Relaxed crystal structures

NiHf2GeTe5 (P63/mmc), relaxed in r2SCAN+rVV10:
{"group": "P6_3/mmc", "cell": {"a": 4.004, "c": 33.678}, "sites": [["Ni", "2c", "1/3", "2/3", 0.25], ["Hf", "4e", 0, 0, 0.1925], ["Ge", "2a", 0, 0, 0], ["Te", "2d", "1/3", "2/3", 0.75], ["Te", "4f", "1/3", "2/3", 0.1419], ["Te", "4f", "1/3", "2/3", 0.5488]]}

NiHf2GeTe5 (P-3m1), relaxed in r2SCAN+rVV10:
{"group": "P-3m1", "cell": {"a": 3.939, "c": 36.909}, "sites": [["Ni", "2d", "1/3", "2/3", 0.0208], ["Ge", "2d", "2/3", "1/3", 0.0414], ["Te", "2d", "1/3", "2/3", 0.0881], ["Te", "2d", "2/3", "1/3", 0.1765], ["Hf", "2c", 0, 0, 0.2245], ["Te", "2d", "1/3", "2/3", 0.2719], ["Te", "2d", "2/3", "1/3", 0.3604], ["Hf", "2c", 0, 0, 0.4081], ["Te", "2d", "1/3", "2/3", 0.4557]]}

NiHf2GeTe5 (R3m), relaxed in r2SCAN+rVV10:
{"group": "R3m", "cell": {"a": 3.956, "c": 51.219}, "sites": [["Te", "3a", 0, 0, 0.6667], ["Hf", "3a", 0, 0, 0.0341], ["Te", "3a", 0, 0, 0.4019], ["Ni", "3a", 0, 0, 0.0959], ["Te", "3a", 0, 0, 0.7894], ["Hf", "3a", 0, 0, 0.1568], ["Te", "3a", 0, 0, 0.5246], ["Ge", "3a", 0, 0, 0.9072], ["Te", "3a", 0, 0, 0.2697]]}

NiHf2GeTe5 (Cmcm), relaxed in r2SCAN+rVV10:
{"group": "Cmcm", "cell": {"a": 3.97, "b": 13.991, "c": 17.579}, "sites": [["Ni", "4c", 0, 0.2197, 0.25], ["Hf", "8f", 0, 0.2751, 0.6187], ["Ge", "4a", 0, 0, 0], ["Te", "4c", 0, 0.8358, 0.25], ["Te", "8f", 0, 0.0874, 0.1498], ["Te", "8f", 0, 0.3537, 0.0413]]}

NiHf2GeTe5 (R-3m), relaxed in r2SCAN+rVV10:
{"group": "R-3m", "cell": {"a": 3.958, "c": 107.659}, "sites": [["Ge", "6c", 0, 0, 0.674], ["Ni", "6c", 0, 0, 0.3489], ["Te", "6c", 0, 0, 0.0268], ["Te", "6c", 0, 0, 0.7228], ["Hf", "6c", 0, 0, 0.4058], ["Te", "6c", 0, 0, 0.0887], ["Te", "6c", 0, 0, 0.7856], ["Hf", "6c", 0, 0, 0.4686], ["Te", "6c", 0, 0, 0.1515]]}

NiHf2GeTe5 (P-3m1), relaxed in r2SCAN+rVV10:
{"group": "P-3m1", "cell": {"a": 3.953, "c": 143.142}, "sites": [["Ni", "1a", 0, 0, 0], ["Ge", "2d", "2/3", "1/3", 0.0059], ["Ge", "2c", 0, 0, 0.0173], ["Ni", "2d", "2/3", "1/3", 0.023], ["Ge", "2d", "1/3", "2/3", 0.0291], ["Ge", "2d", "2/3", "1/3", 0.0403], ["Ni", "2d", "1/3", "2/3", 0.0463], ["Te", "2c", 0, 0, 0.055], ["Hf", "2c", 0, 0, 0.0902], ["Hf", "2c", 0, 0, 0.1374], ["Hf", "2c", 0, 0, 0.1848], ["Hf", "2c", 0, 0, 0.2322], ["Hf", "2c", 0, 0, 0.2795], ["Hf", "2c", 0, 0, 0.3269], ["Hf", "2c", 0, 0, 0.3743], ["Hf", "2c", 0, 0, 0.4215], ["Te", "2d", "2/3", "1/3", 0.0778], ["Te", "2d", "2/3", "1/3", 0.1252], ["Te", "2d", "2/3", "1/3", 0.1725], ["Te", "2d", "2/3", "1/3", 0.2199], ["Te", "2d", "2/3", "1/3", 0.2673], ["Te", "2d", "2/3", "1/3", 0.3147], ["Te", "2d", "2/3", "1/3", 0.362], ["Te", "2d", "2/3", "1/3", 0.4093], ["Te", "2d", "1/3", "2/3", 0.1024], ["Te", "2d", "1/3", "2/3", 0.1497], ["Te", "2d", "1/3", "2/3", 0.197], ["Te", "2d", "1/3", "2/3", 0.2444], ["Te", "2d", "1/3", "2/3", 0.2918], ["Te", "2d", "1/3", "2/3", 0.3392], ["Te", "2d", "1/3", "2/3", 0.3865], ["Te", "2d", "1/3", "2/3", 0.4338], ["Te", "2d", "2/3", "1/3", 0.4554], ["Ni", "2c", 0, 0, 0.4641], ["Te", "2d", "1/3", "2/3", 0.4729], ["Te", "2d", "2/3", "1/3", 0.4911], ["Ni", "1b", 0, 0, 0.5]]}

Ni2Hf2GeTe5 (R-3m), relaxed in r2SCAN+rVV10:
{"group": "R-3m", "cell": {"a": 4.029, "c": 104.545}, "sites": [["Ge", "6c", 0, 0, 0.6742], ["Ni", "6c", 0, 0, 0.3491], ["Te", "6c", 0, 0, 0.0269], ["Te", "6c", 0, 0, 0.7232], ["Hf", "6c", 0, 0, 0.4062], ["Te", "6c", 0, 0, 0.0894], ["Te", "6c", 0, 0, 0.7845], ["Hf", "6c", 0, 0, 0.4679], ["Te", "6c", 0, 0, 0.151], ["Ni", "6c", 0, 0, 0.1138]]}

NiHf2GeTe5 (R3m), relaxed in r2SCAN+rVV10:
{"group": "R3m", "cell": {"a": 4.057, "c": 53.601}, "sites": [["Te", "3a", 0, 0, 0.6667], ["Hf", "3a", 0, 0, 0.0318], ["Te", "3a", 0, 0, 0.3971], ["Te", "3a", 0, 0, 0.7905], ["Hf", "3a", 0, 0, 0.1547], ["Ni", "3a", 0, 0, 0.8398], ["Te", "3a", 0, 0, 0.5262], ["Ge", "3a", 0, 0, 0.912], ["Te", "3a", 0, 0, 0.2728]]}

NiHf2GeTe5 (R-3m), relaxed in r2SCAN+rVV10:
{"group": "R-3m", "cell": {"a": 3.922, "c": 110.462}, "sites": [["Ge", "6c", 0, 0, 0.0117], ["Ni", "6c", 0, 0, 0.3529], ["Te", "6c", 0, 0, 0.6968], ["Te", "6c", 0, 0, 0.0585], ["Hf", "6c", 0, 0, 0.4079], ["Te", "6c", 0, 0, 0.7572], ["Te", "6c", 0, 0, 0.1199], ["Hf", "6c", 0, 0, 0.4693], ["Te", "6c", 0, 0, 0.8186]]}

NiHf2GeTe5 (R3m), relaxed in r2SCAN+rVV10:
{"group": "R3m", "cell": {"a": 3.919, "c": 106.934}, "sites": [["Te", "3a", 0, 0, 0], ["Hf", "3a", 0, 0, 0.6829], ["Ge", "3a", 0, 0, 0.3647], ["Ge", "3a", 0, 0, 0.7108], ["Ni", "3a", 0, 0, 0.387], ["Te", "3a", 0, 0, 0.0653], ["Te", "3a", 0, 0, 0.7574], ["Ni", "3a", 0, 0, 0.4358], ["Te", "3a", 0, 0, 0.1143], ["Te", "3a", 0, 0, 0.8098], ["Hf", "3a", 0, 0, 0.493], ["Te", "3a", 0, 0, 0.1762], ["Te", "3a", 0, 0, 0.8732], ["Hf", "3a", 0, 0, 0.5564], ["Te", "3a", 0, 0, 0.2396], ["Te", "3a", 0, 0, 0.9368], ["Hf", "3a", 0, 0, 0.62], ["Te", "3a", 0, 0, 0.3032]]}

NiHf2GeTe5 (Pm), relaxed in r2SCAN+rVV10:
{"group": "Pm", "cell": {"a": 7.017, "b": 4.035, "c": 17.954, "beta": 97.04}, "sites": [["Te", "1a", 0.6667, 0, 0], ["Te", "1b", 0.1581, 0.5, -0.0038], ["Hf", "1a", 0.0421, 0, 0.0945], ["Hf", "1b", 0.5131, 0.5, 0.0925], ["Ni", "1a", 0.7172, 0, 0.1442], ["Te", "1a", 0.3918, 0, 0.1974], ["Te", "1b", 0.9056, 0.5, 0.2001], ["Te", "1a", 0.8059, 0, 0.3877], ["Te", "1b", 0.2901, 0.5, 0.3856], ["Ni", "1a", 0.4794, 0, 0.4398], ["Hf", "1a", 0.1553, 0, 0.4901], ["Hf", "1b", 0.6832, 0.5, 0.4917], ["Te", "1a", 0.5319, 0, 0.586], ["Te", "1b", 0.0392, 0.5, 0.5896], ["Ge", "1a", 0.9107, 0, 0.7348], ["Ge", "1b", 0.4164, 0.5, 0.7328], ["Te", "1a", 0.2731, 0, 0.815], ["Te", "1b", 0.7718, 0.5, 0.8184]]}

NiHf2GeTe5 (P-3m1), relaxed in r2SCAN+rVV10:
{"group": "P-3m1", "cell": {"a": 3.947, "c": 143.289}, "sites": [["Te", "2d", "1/3", "2/3", 0.0093], ["Ni", "2c", 0, 0, 0.0181], ["Ge", "2d", "2/3", "1/3", 0.0245], ["Ge", "2c", 0, 0, 0.0354], ["Ni", "2d", "2/3", "1/3", 0.0418], ["Te", "2d", "1/3", "2/3", 0.0506], ["Te", "2c", 0, 0, 0.069], ["Ni", "2d", "2/3", "1/3", 0.0777], ["Ge", "2d", "1/3", "2/3", 0.0841], ["Ge", "2d", "2/3", "1/3", 0.095], ["Ni", "2d", "1/3", "2/3", 0.1013], ["Te", "2c", 0, 0, 0.1099], ["Hf", "2c", 0, 0, 0.1449], ["Hf", "2c", 0, 0, 0.1921], ["Hf", "2c", 0, 0, 0.2395], ["Hf", "2c", 0, 0, 0.2868], ["Hf", "2c", 0, 0, 0.3342], ["Hf", "2c", 0, 0, 0.3816], ["Hf", "2c", 0, 0, 0.4289], ["Hf", "2c", 0, 0, 0.4763], ["Te", "2d", "2/3", "1/3", 0.1325], ["Te", "2d", "2/3", "1/3", 0.1798], ["Te", "2d", "2/3", "1/3", 0.2272], ["Te", "2d", "2/3", "1/3", 0.2746], ["Te", "2d", "2/3", "1/3", 0.3219], ["Te", "2d", "2/3", "1/3", 0.3693], ["Te", "2d", "2/3", "1/3", 0.4167], ["Te", "2d", "2/3", "1/3", 0.4641], ["Te", "2d", "1/3", "2/3", 0.1571], ["Te", "2d", "1/3", "2/3", 0.2044], ["Te", "2d", "1/3", "2/3", 0.2517], ["Te", "2d", "1/3", "2/3", 0.2991], ["Te", "2d", "1/3", "2/3", 0.3464], ["Te", "2d", "1/3", "2/3", 0.3938], ["Te", "2d", "1/3", "2/3", 0.4412], ["Te", "2d", "1/3", "2/3", 0.4886]]}

NiHf2GeTe5 (R3m), relaxed in r2SCAN+rVV10:
{"group": "R3m", "cell": {"a": 4.061, "c": 105.476}, "sites": [["Ni", "3a", 0, 0, 0], ["Ni", "3a", 0, 0, 0.0504], ["Hf", "3a", 0, 0, 0.1982], ["Hf", "3a", 0, 0, 0.2614], ["Hf", "3a", 0, 0, 0.3239], ["Hf", "3a", 0, 0, 0.7265], ["Ge", "3a", 0, 0, 0.1373], ["Ge", "3a", 0, 0, 0.7866], ["Te", "3a", 0, 0, 0.0755], ["Te", "3a", 0, 0, 0.3738], ["Te", "3a", 0, 0, 0.4394], ["Te", "3a", 0, 0, 0.4845], ["Te", "3a", 0, 0, 0.5477], ["Te", "3a", 0, 0, 0.611], ["Te", "3a", 0, 0, 0.6765], ["Te", "3a", 0, 0, 0.8486], ["Te", "3a", 0, 0, 0.9119], ["Te", "3a", 0, 0, 0.9749]]}
